Relaxed structures: β-Ga2O3/β-Al0.25In0.5Ga1.25O3 on β-Al0.5In0.5GaO3(010)

Each layer is strained to the substrate's lattice, and an alloy is one ordered cell. In a superlattice, the layers' middles were held while the interfaces relaxed.

A superlattice of the two layers (Al3Ga46In7O84), relaxed in r2SCAN:
140
Lattice="5.867 0 0 -2.7913 12.1905 0 0 0 21.4694" pbc="T T T"
O 0.144 6.046 0.045
O 2.956 6.254 0.039
O 0.25 10.109 0.029
Ga 4.404 1.06 0.067
O 0.185 1.903 0.111
O 2.758 1.975 0.095
O 2.891 10.271 0.051
Ga -1.335 11.12 0.063
O -1.221 8.144 1.427
Ga 3.04 7.296 1.539
O 1.486 8.31 1.484
O 4.353 0.054 1.602
Al 1.363 1.846 1.614
O 1.523 3.818 1.569
O 4.399 4.031 1.569
Ga 0.072 4.979 1.561
Ga 1.703 10.329 1.591
O -1.296 12.171 1.582
Ga 4.403 1.088 3.134
O 0.217 1.861 3.145
O 2.734 1.957 3.127
In 3.003 4.138 3.117
O 2.971 6.295 3.105
In 0.045 8.064 3.094
O 0.302 10.233 3.135
O 2.929 10.283 3.132
Ga -1.317 11.185 3.139
O 0.166 5.918 3.152
O 4.372 0.103 4.691
Al 1.343 1.826 4.691
O 1.508 3.775 4.691
O 4.363 3.984 4.691
Ga 0.042 4.91 4.691
Ga 3.019 7.24 4.691
O -1.302 8.158 4.691
O 1.542 8.348 4.691
Ga 1.746 10.388 4.691
O -1.292 12.181 4.691
Ga 4.407 1.085 6.254
O 0.219 1.863 6.254
O 2.734 1.943 6.254
In 2.993 4.101 6.254
O 0.138 5.901 6.254
O 2.929 6.249 6.254
In 0.061 8.074 6.254
O 0.311 10.25 6.254
O 2.927 10.33 6.254
Ga -1.304 11.198 6.254
O 4.364 0.078 7.802
Al 1.36 1.845 7.789
O 1.526 3.789 7.823
O 4.356 3.991 7.829
Ga 0.047 4.898 7.808
Ga 3.02 7.257 7.808
O -1.297 8.172 7.832
O 1.525 8.34 7.829
Ga 1.733 10.359 7.802
O -1.294 12.184 7.816
Ga 4.401 1.073 9.346
O 0.187 1.908 9.304
O 2.753 1.976 9.326
Ga -1.32 11.164 9.35
In 3.021 4.148 9.422
O 0.121 5.885 9.367
O 2.948 6.287 9.375
In 0.036 8.034 9.427
O 0.299 10.215 9.378
O 2.918 10.281 9.364
O 4.358 0.076 10.9
Ga 1.361 1.877 10.881
Ga 1.696 10.326 10.899
O -1.283 12.141 10.912
O 1.58 3.907 11.017
Ga 0.043 4.963 10.968
Ga 3.018 7.222 10.971
O 1.484 8.279 11.021
O 4.326 4.06 11.065
O -1.26 8.114 11.072
Ga 4.408 1.099 12.43
O 0.184 1.938 12.427
O 0.131 6.072 12.437
O 2.938 6.111 12.441
O 2.884 10.262 12.433
Ga -1.34 11.1 12.43
O 2.823 2.103 12.451
Ga 3.041 4.127 12.499
Ga 0.03 8.059 12.498
O 0.246 10.094 12.451
O 4.345 0.051 13.946
Ga 1.411 1.908 13.939
Ga 0.051 5.007 13.945
Ga 3.022 7.183 13.945
Ga 1.661 10.285 13.944
O -1.274 12.144 13.948
O 1.63 3.97 13.961
O 4.294 4.122 13.974
O -1.22 8.067 13.975
O 1.443 8.22 13.959
Ga 4.421 1.099 15.455
O 0.185 1.973 15.455
O 2.835 2.122 15.455
Ga 3.054 4.168 15.455
O 0.123 6.054 15.455
O 2.953 6.136 15.455
Ga 0.022 8.023 15.455
O 0.241 10.068 15.455
O 2.891 10.217 15.455
Ga -1.345 11.092 15.455
O 4.348 0.041 16.959
Ga 1.417 1.928 16.959
O 1.636 3.973 16.959
O 4.286 4.122 16.959
Ga 0.051 4.996 16.959
Ga 3.025 7.194 16.959
O -1.211 8.069 16.959
O 1.439 8.217 16.959
Ga 1.658 10.263 16.959
O -1.273 12.15 16.959
Ga 3.045 4.154 18.427
O 0.147 6.086 18.448
Ga 0.029 8.049 18.448
Ga 4.404 1.094 18.472
O 0.184 1.931 18.471
O 2.825 2.112 18.471
O 2.957 6.15 18.482
O 0.241 10.08 18.462
O 2.883 10.222 18.478
Ga -1.351 11.096 18.471
O 4.361 4.095 19.838
O 1.576 3.932 19.887
O 4.345 0.053 19.993
Ga 1.36 1.878 20.008
Ga 0.062 5.04 19.952
Ga 3.036 7.248 19.965
O -1.187 8.085 19.954
O 1.443 8.251 19.977
Ga 1.663 10.296 19.999
O -1.285 12.13 19.99
Ga 0.044 8.072 21.448
In 3.043 4.138 21.461
